Relaxed crystal structures

Ba2AgO3 (Immm), relaxed in r2SCANh:
{"group": "Immm", "cell": {"a": 3.74, "b": 4.289, "c": 13.523}, "sites": [["Ag", "2a", 0, 0, 0], ["Ba", "4i", 0, 0, 0.3526], ["O", "2d", 0.5, 0, 0.5], ["O", "4i", 0, 0, 0.1576]]}
